Relaxed surfaces of Sr4RhO6 (R-3c)

Miller indices refer to the conventional cell with roughly a = 9.7 Å, c = 11.9 Å. A slab's termination, or an adsorbate's site, needn't be the most stable one. Unless it was free, the lattice is the bulk crystal's, which may come from another functional.

A (11-20) slab (36 O, 6 Rh and 24 Sr atoms, net moment 6 μB), relaxed in r2SCAN:
66
Lattice="6.84 0 0 -0.0267 9.6979 0 0 0 28.7594" pbc="T T F"
O 0.417 5.981 7.903
O 2.871 8.737 7.913
Sr 0.926 0.755 7.967
Sr 2.388 4.26 7.955
Sr 5.063 7.354 8.357
O 2.929 1.88 8.581
O 0.384 3.135 8.567
O 5.506 0.07 8.86
O 4.648 4.94 8.851
Sr 5.078 2.505 9.321
Rh 3.451 0.082 9.484
Rh 6.703 4.931 9.473
Sr 1.641 7.357 9.472
O 1.498 0.014 10.191
O 1.815 5.004 10.173
O 6.347 6.652 10.497
O 3.774 8.058 10.509
Sr 1.657 2.517 10.879
O 3.967 1.163 11.129
O 6.184 3.847 11.119
Sr 4.141 5.525 11.291
Sr 5.985 9.174 11.304
Sr 0.734 5.581 12.573
Sr 2.544 9.144 12.574
O 0.46 1.192 12.743
O 2.823 3.819 12.718
Sr 5.06 2.528 13.046
O 2.959 6.64 13.329
O 0.349 8.056 13.332
O 4.855 0.048 13.748
O 5.284 5.004 13.732
Sr 5.072 7.37 14.336
Rh 6.783 0.108 14.38
Sr 1.628 2.544 14.423
Rh 3.35 4.957 14.38
O 1.871 0.168 15.012
O 1.416 4.91 15.027
O 6.351 1.858 15.427
O 3.741 3.274 15.431
Sr 1.64 7.386 15.713
O 3.877 6.095 16.041
O 6.24 8.722 16.017
Sr 4.156 0.77 16.185
Sr 5.965 4.333 16.186
Sr 0.715 0.74 17.455
Sr 2.559 4.389 17.468
O 0.515 6.067 17.64
O 2.733 8.751 17.63
Sr 5.043 7.397 17.88
O 2.925 1.856 18.25
O 0.353 3.262 18.263
O 5.228 0.202 18.568
O 4.885 4.91 18.587
Rh 3.275 0.134 19.275
Sr 5.059 2.557 19.288
Rh -0.003 4.983 19.286
Sr 1.621 7.409 19.438
O 1.221 0.147 19.9
O 2.052 4.974 19.909
O 6.316 6.78 20.192
O 3.771 8.034 20.179
Sr 1.636 2.56 20.402
O 3.829 1.177 20.846
Sr 4.312 5.654 20.805
Sr 5.774 9.159 20.793
O 6.283 3.933 20.857

A (01-12) slab (36 O, 6 Rh and 24 Sr atoms, net moment 6 μB), relaxed in r2SCAN with the first 26 atoms held:
66
Lattice="6.84 0 0 -0.0568 9.7564 0 0 0 29.9663" pbc="T T F"
Sr 1.688 4.977 12.532
Sr 1.626 8.543 12.549
Sr 5.084 0.062 12.569
Sr 5.089 6.253 12.553
O 3.79 3.939 13.223
O 0.349 1.12 13.267
O 2.869 6.639 13.895
O 6.254 8.161 13.883
Sr 2.58 1.902 14.32
Sr 5.988 3.182 14.337
O 4.881 0.745 14.916
O 1.441 4.372 14.901
Rh 6.813 0.107 14.975
Rh 3.365 4.986 14.975
O 5.289 5.599 15.049
O 1.849 9.226 15.034
Sr 0.742 6.79 15.613
Sr 4.15 8.069 15.629
O 0.476 1.81 16.067
O 3.861 3.332 16.054
O 2.94 6.032 16.727
O 6.38 8.851 16.683
Sr 1.703 0.153 17.381
Sr 5.104 1.428 17.401
Sr 1.641 3.719 17.397
Sr 5.042 4.994 17.418
Sr 5.031 1.335 8.049
Sr 1.605 3.698 8.034
O 0.621 5.954 8.484
O 4.021 8.834 8.503
O 2.927 1.817 8.922
O 6.347 3.211 8.913
Sr 2.692 6.869 9.529
Sr 6.109 7.915 9.53
O 4.922 5.598 10.003
O 1.459 9.196 9.997
Rh 3.386 0.068 10.077
Rh 6.791 4.964 10.068
O 1.94 4.299 10.237
O 5.365 0.746 10.268
Sr 0.788 1.821 10.742
Sr 4.211 3.218 10.755
O 0.45 6.623 11.24
O 3.835 8.167 11.251
O 2.977 1.095 11.806
O 6.422 3.932 11.796
O 0.345 5.982 18.202
O 3.758 8.91 18.174
O 2.89 1.847 18.71
O 6.261 3.307 18.695
Sr 2.524 6.866 19.376
Sr 5.917 8.082 19.439
O 4.812 5.64 19.714
O 1.372 9.341 19.697
Rh 3.304 0.209 19.875
Rh 6.705 4.993 19.865
O 5.268 0.826 20.143
O 1.844 4.377 20.121
Sr 0.754 1.949 20.382
Sr 4.172 3.261 20.372
O 0.408 6.622 20.955
O 3.789 8.384 20.956
O 2.885 1.438 21.616
O 6.335 3.819 21.563
Sr 4.633 0.212 22.343
Sr 1.259 5.065 22.3

A (12-32) slab (48 O, 8 Rh and 32 Sr atoms, net moment 8 μB), relaxed in r2SCAN:
88
Lattice="9.6838 0 0 -0.059 11.8826 0 0 0 26.7725" pbc="T T F"
Sr 7.179 3.326 7.552
O 8.317 5.34 7.986
O 9.414 2.564 8.051
Sr 0.327 7.001 8.233
O 5.16 2.319 8.271
O 1.519 4.772 8.289
Sr 2.211 2.196 8.471
O 0.868 11.706 8.743
Sr 5.62 0.109 8.92
O 7.822 11.023 8.999
Rh 9.55 4.148 9.167
Rh 9.489 10.098 9.204
O 1.61 8.854 9.38
O 8.504 8.394 9.663
Sr 4.027 8.082 9.826
Sr 7.225 6.157 10.038
O 7.836 3.542 10.059
O 4.768 5.654 10.054
Sr 8.955 1.175 10.17
O 1.062 3.038 10.475
Sr 2.411 5.1 10.504
O 0.018 5.76 10.465
Sr 2.325 10.978 10.459
O 3.677 1.187 10.567
O 4.658 10.324 10.557
Sr 5.431 3.118 10.738
O 6.493 0.742 11.032
O -0.036 10.512 11.121
Sr 7.115 9.897 11.262
O 5.812 7.772 11.556
Sr 0.548 7.972 11.669
O 2.984 7.167 11.772
Rh 4.757 0.108 11.912
Rh 4.755 6.088 12.047
O 6.508 5.016 12.282
Sr 8.973 4.146 12.399
O 3.667 4.435 12.501
Sr 2.36 2.165 12.6
O 9.56 1.494 12.755
O 2.987 11.352 12.804
O 4.821 1.736 13.168
Sr 4.07 9.029 13.192
Sr 7.188 1.097 13.298
O 5.779 10.919 13.275
Sr 7.161 7.051 13.475
O 8.511 9.111 13.498
O 9.528 6.412 13.604
Sr 0.537 11.001 13.58
O 4.789 6.653 14.018
O 1.619 8.678 13.969
Sr 2.305 5.982 14.172
O 0.999 3.712 14.271
Sr 5.376 4.002 14.373
O 7.841 3.131 14.49
Rh 9.594 2.059 14.725
Rh 9.592 8.039 14.86
O 1.681 0.98 15.001
Sr 4.117 0.176 15.103
O 8.537 0.376 15.216
Sr 7.175 10.133 15.51
O 7.856 7.405 15.74
O 4.642 9.518 15.651
Sr 8.918 5.03 16.034
O 0.989 6.96 16.205
O 9.632 9.706 16.216
O 4.647 2.388 16.308
Sr 2.254 3.048 16.268
O 3.604 5.11 16.297
Sr 2.281 9.052 16.313
Sr 5.394 6.973 16.602
Sr 7.124 1.99 16.735
O 9.581 2.493 16.719
O 6.513 4.605 16.713
Sr 0.638 0.065 16.947
O 5.786 11.636 17.11
O 2.996 11.176 17.393
Rh 4.799 3.999 17.605
Rh 4.801 9.932 17.568
O 6.468 9.007 17.773
Sr 8.729 8.039 17.852
O 3.738 8.324 18.03
Sr 2.454 5.952 18.302
Sr 4.338 1.146 18.54
O 3.146 3.376 18.484
O 9.189 5.828 18.502
O 4.935 5.584 18.722
O 6.032 2.807 18.787
Sr 7.17 4.821 19.22

A (10-11) slab (24 O, 4 Rh and 16 Sr atoms, net moment 4 μB), relaxed in r2SCAN with the first 15 atoms held:
44
Lattice="6.84 0 0 0.0151 6.84 0 0 0 28.5619" pbc="T T F"
Sr 1.656 4.146 12.325
O 4.832 0.297 12.648
O 0.412 1.848 12.725
Rh 6.772 6.757 13.135
O 6.276 4.825 13.546
O 1.856 6.376 13.622
Sr 5.032 2.527 13.946
O 2.82 3.742 14.616
Sr 1.594 1.642 14.864
Sr 4.149 5.937 14.864
O 6.331 0.42 15.113
Sr 0.716 5.046 15.783
O 3.699 1.391 16.106
O 5.256 3.807 16.183
Rh 3.323 3.316 16.593
Sr 1.56 1.852 7.818
O 2.704 4.047 7.827
O 6.624 0.286 8.24
Sr 4.369 6.013 8.186
O 3.604 1.391 9.05
Sr 0.782 5.112 9.084
O 5.336 3.992 9.241
Rh 3.365 3.386 9.592
O 1.409 2.824 10.013
O 3.019 5.325 10.236
Sr 5.976 1.653 10.32
O 0.339 6.238 11.21
Sr 2.511 0.754 11.344
O 3.849 2.904 11.527
Sr 5.075 5.014 11.458
O 1.369 2.81 16.99
O 2.889 5.254 17.054
Sr 5.955 1.611 17.328
O 0.292 6.236 18.013
Sr 4.934 5.094 18.314
Sr 2.571 0.729 18.399
O 3.847 2.939 18.642
Sr 1.564 3.975 19.168
O 4.981 0.369 19.485
O 0.518 1.709 19.678
Rh 0.054 6.582 19.92
O 6.288 4.67 20.243
O 1.822 6.142 20.336
Sr 5.297 2.491 20.572

A (12-32) slab (48 O, 8 Rh and 32 Sr atoms, net moment 8 μB), relaxed in r2SCAN:
88
Lattice="9.6838 0 0 -0.059 11.8826 0 0 0 26.6049" pbc="T T F"
Sr 7.189 3.327 7.463
O 8.306 5.345 7.902
O 9.406 2.55 7.969
Sr 0.322 6.99 8.146
O 5.168 2.318 8.199
O 1.519 4.771 8.206
Sr 2.182 2.208 8.367
O 0.865 11.701 8.651
Sr 5.625 0.103 8.825
O 7.819 11.016 8.912
Rh 9.545 4.144 9.091
Rh 9.489 10.093 9.121
O 1.61 8.852 9.299
O 8.501 8.389 9.588
Sr 4.013 8.083 9.741
O 7.831 3.539 9.985
O 4.763 5.659 9.992
Sr 7.229 6.157 9.951
Sr 8.953 1.172 10.072
O 1.068 3.021 10.4
Sr 2.397 5.093 10.421
O 0.016 5.763 10.391
Sr 2.321 10.98 10.365
O 3.692 1.18 10.493
O 4.656 10.321 10.463
Sr 5.44 3.115 10.651
O 6.491 0.732 10.948
O -0.036 10.515 11.04
Sr 7.114 9.894 11.166
O 5.801 7.768 11.478
Sr 0.545 7.969 11.578
O 2.975 7.165 11.69
Rh 4.758 0.104 11.823
Rh 4.75 6.085 11.969
O 6.509 5.016 12.206
Sr 8.964 4.151 12.309
O 3.672 4.441 12.42
Sr 2.366 2.161 12.516
O 9.565 1.491 12.69
O 2.989 11.35 12.713
O 4.824 1.733 13.082
Sr 4.064 9.033 13.108
Sr 7.186 1.094 13.213
O 5.775 10.916 13.181
Sr 7.162 7.053 13.392
O 8.514 9.114 13.424
O 9.525 6.414 13.523
Sr 0.543 10.997 13.497
O 4.784 6.656 13.915
O 1.617 8.68 13.892
Sr 2.299 5.986 14.089
O 0.993 3.707 14.185
Sr 5.385 3.996 14.295
O 7.84 3.132 14.398
Rh 9.599 2.062 14.636
Rh 9.591 8.044 14.782
O 1.69 0.982 14.915
Sr 4.12 0.178 15.027
O 8.548 0.379 15.127
Sr 7.176 10.136 15.439
O 4.642 9.515 15.565
O 7.858 7.416 15.656
Sr 8.909 5.032 15.954
O 0.973 6.967 16.112
O 9.634 9.709 16.142
O 4.649 2.384 16.214
Sr 2.268 3.054 16.184
O 3.597 5.126 16.204
Sr 2.285 9.05 16.24
Sr 5.396 6.975 16.533
O 9.585 2.489 16.613
O 6.517 4.608 16.62
Sr 7.12 1.991 16.653
Sr 0.652 0.064 16.864
O 5.789 11.642 17.017
O 2.996 11.178 17.306
Rh 4.804 4.004 17.514
Rh 4.801 9.937 17.484
O 6.471 9.014 17.693
Sr 8.724 8.044 17.78
O 3.741 8.329 17.954
Sr 2.483 5.939 18.238
O 3.146 3.376 18.398
O 9.181 5.829 18.406
Sr 4.343 1.157 18.459
O 4.943 5.598 18.636
O 6.043 2.803 18.703
Sr 7.16 4.82 19.142

A (22-43) slab (60 O, 10 Rh and 40 Sr atoms, net moment 10 μB), relaxed in r2SCAN with the first 44 atoms held:
110
Lattice="9.6838 0 0 4.783 16.0593 0 0 0 26.4077" pbc="T T F"
Rh 9.566 14.677 11.325
O 4.669 8.873 11.904
Sr 12.002 9.539 11.861
Sr 8.942 11.561 11.914
O 5.847 6.147 12.104
O 7.851 13.936 12.134
Sr 2.347 0.511 12.338
O 3.038 5.563 12.298
Sr 10.219 6.41 12.337
O 3.631 11.577 12.265
Sr 8.972 2.525 12.394
O 6.469 3.373 12.433
Rh 4.753 4.468 12.366
Sr 7.16 8.425 12.393
O 9.65 9.087 12.352
O 14.324 15.908 12.379
O 10.659 13.418 12.466
O 3.66 2.788 12.627
O 6.439 11.058 12.597
O 4.838 0.063 12.827
Sr 5.348 13.433 12.817
Sr 11.972 15.455 12.87
Rh 4.724 10.317 13.406
Sr 7.16 5.179 13.942
O 9.511 4.512 13.985
Sr 4.1 7.201 13.995
O 1.005 1.787 14.184
O 3.009 9.576 14.215
O 8.472 7.217 14.346
Rh 9.595 0.107 14.446
O 7.88 1.202 14.379
Sr 5.377 2.05 14.417
O 4.808 4.726 14.433
Sr 11.972 12.21 14.419
Sr 2.318 4.064 14.474
O 5.817 9.057 14.546
O 9.482 11.548 14.459
Sr 8.913 14.224 14.475
O 6.41 15.072 14.514
O 11.281 6.698 14.678
O 13.285 14.487 14.708
Sr 10.19 9.073 14.898
O 4.779 11.762 14.907
Sr 7.13 11.095 14.95
Sr 7.166 2.533 7.533
O 9.442 1.719 7.855
O 5.122 1.398 8.024
O 9.578 8.709 8.132
O 5.662 14.833 8.056
Sr 2.318 1.384 8.213
O 8.329 4.493 8.233
O 12.651 14.192 8.277
Sr 12.223 9.396 8.379
O 6.477 12.137 8.432
Rh 4.688 13.213 8.36
Sr 10.409 15.172 8.363
O 1.563 3.844 8.459
Sr 7.154 8.164 8.541
Sr 8.837 11.236 8.483
O 3.691 11.566 8.539
Sr 10.075 6.099 8.722
O 4.817 8.528 8.827
Rh 9.575 3.088 9.209
O 9.467 13.249 9.741
Sr 13.724 16.038 9.722
Sr 7.156 14.017 9.762
O 7.834 2.321 9.983
O 10.726 10.566 10.025
O 7.829 9.883 10.148
O 11.423 7.709 10.205
Rh 9.605 8.824 10.216
Sr 5.414 10.696 10.215
O 8.487 15.99 10.169
O 1.075 1.757 10.306
O 4.78 4.309 10.326
Sr 11.961 12.769 10.307
O 4.777 13.465 10.277
Sr 7.239 4.825 10.416
O 8.403 7.124 10.378
Sr 4.137 6.901 10.46
Sr 5.424 1.768 10.641
O 11.296 15.453 10.55
Sr 2.428 3.787 10.712
O 9.714 4.425 10.783
Rh 9.549 5.916 15.488
O 4.667 0.157 15.99
Sr 8.814 2.896 16.13
Sr 2.203 0.978 16.222
O 7.686 5.253 16.278
Sr 3.929 9.719 16.325
O 10.623 13.442 16.29
Sr 5.429 13.825 16.252
O 3.804 2.776 16.448
Sr 7.295 7.809 16.443
Rh 9.641 11.682 16.434
O 9.601 0.259 16.51
O 10.636 4.592 16.512
O 11.321 10.728 16.505
O 7.842 12.939 16.476
Sr 12.003 15.769 16.456
O 8.524 10.064 16.586
O 4.428 7.229 16.715
O 6.464 2.325 16.803
Sr 5.366 4.636 16.786
O 9.648 7.326 16.831
Sr 2.13 6.517 17.196
Rh 4.879 1.356 17.516
Sr 9.161 14.451 18.02
O 3.329 0.543 18.291
O 5.983 0.092 18.459

A (11-23) slab (48 O, 8 Rh and 32 Sr atoms, net moment 6 μB), relaxed in r2SCAN with the first 34 atoms held:
88
Lattice="6.84 0 0 -0.0719 15.366 0 0 0 27.9435" pbc="T T F"
Sr 1.688 2.434 11.8
O 3.79 1.231 12.128
Sr 5.089 3.638 12.222
Sr 0.727 9.289 12.217
O 1.834 11.784 12.436
Sr 2.508 14.317 12.527
Sr 4.135 10.499 12.636
Rh 6.741 12.408 12.582
O 4.809 13.032 12.727
Sr 5.988 0.161 12.946
Sr 1.626 5.813 12.941
O 2.925 8.219 13.035
Sr 5.027 7.016 13.363
O 2.869 3.581 13.618
O 1.441 1.112 13.857
O 6.365 10.908 13.883
Rh 3.365 1.671 14.121
O 6.254 5.029 14.086
O 0.404 13.679 14.155
O 5.289 2.23 14.384
O 0.293 7.8 14.359
O 3.789 15.127 14.623
Sr 1.631 11.692 14.879
O 3.733 10.489 15.207
Sr 0.742 3.181 15.296
Sr 5.032 12.896 15.301
O 1.849 5.676 15.515
Sr 2.523 8.21 15.605
Sr 4.15 4.391 15.715
Rh 6.757 6.3 15.66
O 4.824 6.924 15.806
Sr 5.931 9.419 16.024
Sr 1.569 15.071 16.02
O 2.94 2.111 16.113
O 2.177 14.711 7.189
Rh 3.589 14.001 7.99
O 5.177 14.905 8.333
O 0.573 4.887 8.418
O 3.71 12.223 8.433
Sr 1.842 8.404 8.52
O 0.427 10.13 8.497
Sr 0.802 0.164 9.149
O 3.981 7.385 9.067
Sr 5.124 9.813 9.268
O 1.96 2.544 9.388
Sr 2.816 5.076 9.438
Rh 0.095 3.408 9.474
Sr 4.213 1.503 9.629
O 5.011 3.876 9.584
O 2.968 14.469 9.782
Sr 1.551 11.692 9.872
Sr 6.015 6.29 9.98
Sr 5.093 13.209 10.369
O 2.874 9.69 10.451
O 1.468 7.209 10.641
O 6.433 1.721 10.676
Rh 3.393 7.793 11.026
O 6.169 11.194 11.058
O 0.44 4.392 11.154
O 0.335 13.996 11.169
O 5.327 8.373 11.356
O 3.885 5.831 11.554
Sr 5.067 0.929 16.37
O 2.782 12.898 16.669
O 1.324 10.374 16.858
O 6.385 4.759 17.103
O 0.465 7.497 17.108
O 6.219 14.35 17.087
Rh 3.258 10.953 17.203
O 0.27 1.699 17.559
O 3.847 9.159 17.649
O 5.168 11.56 17.646
Sr 1.772 5.559 18.087
O 3.596 3.996 18.294
Sr 0.592 12.435 18.291
Sr 5.023 6.991 18.408
Sr 2.535 1.855 18.49
O 1.627 14.853 18.642
O 4.752 0.841 18.818
Sr 5.682 3.248 18.82
Sr 3.852 13.636 18.787
Rh 6.554 15.356 18.761
Sr 1.478 8.923 18.969
O 2.666 11.391 19.144
O 2.877 7.124 19.342
O 6.192 8.533 19.762
Sr 4.681 10.156 19.754
O 6.077 13.916 19.852

A (01-12) slab (36 O, 6 Rh and 24 Sr atoms, net moment 6 μB), relaxed in r2SCAN:
66
Lattice="6.84 0 0 -0.0568 9.7564 0 0 0 29.942" pbc="T T F"
Sr 5.412 0.306 7.639
Sr 4.922 6.081 7.944
O 0.402 1.325 8.438
O 4.055 3.839 8.403
O 6.07 8.211 8.781
O 2.996 6.568 9.053
Sr 2.576 2.013 9.508
Sr 6.078 3.193 9.695
O 4.896 0.788 9.875
O 1.529 4.301 10.033
Rh 0.019 0.115 10.057
Rh 3.386 4.938 10.101
O 5.374 5.607 10.188
O 1.848 9.267 10.184
Sr 0.847 6.822 10.375
Sr 4.129 8.139 10.685
O 0.509 1.729 11.251
O 3.927 3.337 11.271
O 6.346 8.829 11.695
O 2.908 6.041 11.813
Sr 1.674 0.062 12.55
Sr 5.076 5.107 12.548
Sr 5.083 1.432 12.552
Sr 1.683 3.759 12.566
O 3.771 8.877 13.218
O 0.333 6.098 13.316
O 6.275 3.372 13.819
O 2.853 1.787 13.879
Sr 2.536 6.831 14.326
Sr 5.94 8.105 14.365
O 4.83 5.691 14.909
O 1.392 9.275 14.927
Rh 3.38 0.161 14.971
O 5.311 0.804 15.015
O 1.873 4.388 15.033
Rh 6.772 5.039 14.971
Sr 0.763 1.974 15.577
Sr 4.167 3.248 15.616
O 0.428 6.706 16.123
O 3.851 8.292 16.063
O 6.37 3.981 16.626
O 2.932 1.202 16.724
Sr 5.086 0.26 17.392
Sr 1.627 4.971 17.394
Sr 5.02 6.32 17.376
Sr 1.62 8.647 17.39
O 3.795 4.037 18.129
O 0.357 1.25 18.247
O 2.777 6.742 18.671
O 6.194 8.35 18.691
Sr 2.574 1.94 19.257
Sr 5.856 3.257 19.567
O 4.855 0.812 19.758
O 1.329 4.472 19.754
Rh 3.317 5.141 19.841
Rh 6.741 0.207 19.885
O 5.174 5.778 19.909
O 1.808 9.291 20.067
Sr 0.626 6.886 20.247
Sr 4.127 8.065 20.434
O 3.707 3.511 20.889
O 0.633 1.868 21.162
O 2.648 6.239 21.539
O 6.301 8.754 21.504
Sr 1.781 3.998 21.998
Sr 1.348 0.017 22.303

A (10-14) slab (48 O, 8 Rh and 32 Sr atoms, net moment 8 μB), relaxed in r2SCAN with the first 34 atoms held:
88
Lattice="9.6625 0 0 0 11.948 0 0 0 26.619" pbc="T T F"
Sr 3.559 1.168 11.533
Sr 9.626 1.168 11.533
Rh 4.831 4.155 11.533
Sr 0.037 7.142 11.533
Sr 6.103 7.142 11.533
Rh 4.831 10.129 11.533
O 5.848 2.518 12.191
O 3.814 8.492 12.191
O 3.203 3.545 12.563
Sr 7.897 4.115 12.555
O 6.46 9.519 12.563
Sr 1.765 10.089 12.555
O 0.657 5.08 12.691
O 9.006 11.054 12.691
O 5.488 5.254 13.177
O 4.174 11.228 13.177
Sr 6.597 0.246 13.314
O 1.628 0.816 13.305
Sr 3.066 6.22 13.314
O 8.034 6.79 13.305
O 8.645 1.842 13.678
O 1.017 7.816 13.678
Rh 0 0.206 14.335
Sr 1.272 3.193 14.335
Sr 4.868 3.193 14.335
Rh 0 6.18 14.335
Sr 4.794 9.167 14.335
Sr 8.391 9.167 14.335
O 8.645 4.544 14.993
O 1.017 10.518 14.993
Sr 3.066 0.167 15.357
O 1.628 5.57 15.365
Sr 6.597 6.141 15.357
O 8.034 11.544 15.365
O 7.824 3.027 8.005
O 1.839 9.001 8.005
O 0.829 3.774 8.16
O 8.833 9.748 8.16
Sr 4.862 4.913 8.738
Sr 4.8 10.887 8.738
Rh 9.491 2.353 8.793
Sr 8.56 5.24 8.832
Rh 0.172 8.327 8.793
Sr 1.102 11.214 8.832
O 8.63 0.62 9.373
O 1.033 6.594 9.373
O 1.523 1.568 9.739
O 8.14 7.542 9.739
Sr 6.612 2.091 9.899
O 4.262 3.05 9.868
Sr 3.05 8.065 9.899
O 5.401 9.024 9.868
O 9.058 3.291 10.446
Sr 1.896 4.126 10.445
O 6.493 4.814 10.415
O 0.605 9.265 10.446
Sr 7.767 10.1 10.445
O 3.17 10.788 10.415
O 3.838 5.8 10.687
O 5.825 11.774 10.687
O 5.373 1.109 15.477
O 4.29 7.083 15.477
O 0.669 1.286 16.001
O 8.993 7.26 16.001
Sr 7.925 2.263 16.105
O 3.145 2.87 16.057
Sr 1.738 8.237 16.105
O 6.518 8.844 16.057
O 5.865 3.793 16.493
O 3.798 9.767 16.493
Sr 0.022 5.274 17.112
Sr 3.852 5.272 17.143
Sr 5.811 11.246 17.143
Sr 9.641 11.248 17.112
Rh 4.736 2.156 17.167
Rh 4.926 8.13 17.167
O 3.548 0.496 17.796
O 6.115 6.47 17.796
O 6.366 1.513 18.05
Sr 1.843 2.244 18.007
O 3.296 7.486 18.05
Sr 7.819 8.218 18.007
O 9.034 3.349 18.17
O 0.629 9.323 18.17
O 4.069 3.298 18.619
O 5.594 9.272 18.619
Sr 6.632 3.802 18.781
Sr 3.03 9.776 18.781

A (22-43) slab (60 O, 10 Rh and 40 Sr atoms, net moment 8 μB), relaxed in r2SCAN with the first 44 atoms held:
110
Lattice="9.6838 0 0 4.783 16.0593 0 0 0 26.0925" pbc="T T F"
O 9.511 13.233 11.428
Sr 7.16 13.9 11.385
Sr 13.784 15.922 11.437
O 10.689 10.507 11.627
O 7.91 2.237 11.657
O 7.88 9.923 11.821
O 8.472 15.937 11.789
O 4.699 4.209 11.902
Sr 7.189 4.871 11.861
Sr 4.13 6.886 11.918
Rh 9.595 8.828 11.889
Sr 5.377 10.77 11.86
Sr 12.002 12.785 11.916
O 4.808 13.447 11.876
O 1.035 1.719 11.989
O 11.31 7.733 11.956
O 11.281 15.419 12.12
O 8.502 7.149 12.151
Sr 5.407 1.734 12.34
Sr 2.347 3.756 12.393
O 9.68 4.423 12.35
Rh 9.566 14.677 12.929
O 4.669 8.873 13.508
Sr 12.002 9.539 13.465
Sr 8.942 11.561 13.518
O 5.847 6.147 13.708
O 7.851 13.936 13.738
Sr 2.347 0.511 13.942
O 3.038 5.563 13.902
Sr 10.219 6.41 13.941
O 3.631 11.577 13.869
Sr 8.972 2.525 13.998
O 6.469 3.373 14.037
Rh 4.753 4.468 13.969
Sr 7.16 8.425 13.997
O 9.65 9.087 13.956
O 14.324 15.908 13.983
O 10.659 13.418 14.07
O 3.66 2.788 14.231
O 6.439 11.058 14.201
O 4.838 0.063 14.431
Sr 5.348 13.433 14.421
Sr 11.972 15.455 14.474
Rh 4.724 10.317 15.01
O 4.724 13.072 7.741
O 5.98 8.295 7.824
O 12.363 10.339 7.751
Sr 11.881 12.589 7.931
Sr 7.196 13.477 7.905
O 6.896 0.28 8.021
Sr 13.803 15.625 8.021
Sr 4.948 10.568 8.156
O 9.488 13.149 8.392
Rh 4.782 7.342 8.865
Sr 7.105 2.302 9.09
O 9.512 1.533 9.472
Sr 4.028 4.24 9.537
O 3.036 6.619 9.478
O 6.065 14.936 9.493
O 6.579 11.993 9.733
Sr 10.375 15.196 9.696
O 4.746 1.971 9.804
O 8.559 4.279 9.829
O 9.593 8.594 9.843
Sr 11.945 9.207 9.763
Rh 4.776 13.179 9.799
O 12.74 14.232 9.76
O 5.757 6.119 9.937
Sr 2.357 1.169 9.987
Sr 9.028 11.315 9.972
O 1.752 3.696 10.051
Sr 7.317 8.148 10.106
O 3.661 11.585 10.093
Sr 10.34 6.051 10.234
O 4.784 8.756 10.223
Rh 9.605 2.99 10.815
Sr 7.05 5.229 15.633
Sr 3.996 7.264 15.595
O 9.437 4.393 15.723
O 2.883 9.632 15.801
O 1.043 1.704 15.851
O 4.767 4.82 15.93
O 8.691 7.107 15.917
Sr 8.876 14.229 15.95
O 5.776 8.909 16.008
Sr 12.139 12.143 16.002
Rh 9.623 0.028 16.093
Sr 5.222 1.974 16.077
Sr 2.44 4.01 16.076
O 6.494 15.015 16.147
O 7.819 1.174 16.208
O 9.446 11.59 16.254
O 13.228 14.346 16.3
O 11.267 6.691 16.379
Sr 10.297 8.976 16.447
O 4.932 11.784 16.477
Sr 7.018 10.696 16.774
Rh 9.662 5.81 17.07
O 9.704 15.93 17.425
Sr 9.322 2.507 17.597
O 3.407 2.623 17.593
Sr 5.396 13.729 17.817
Sr 2.654 0.592 17.95
Sr 11.887 15.482 18.005
O 7.819 12.829 18.094
O 9.688 0.114 18.187
Rh 9.456 11.999 18.16
O 10.997 12.969 18.162
O 9.26 4.85 18.512
O 9.32 10.235 18.491
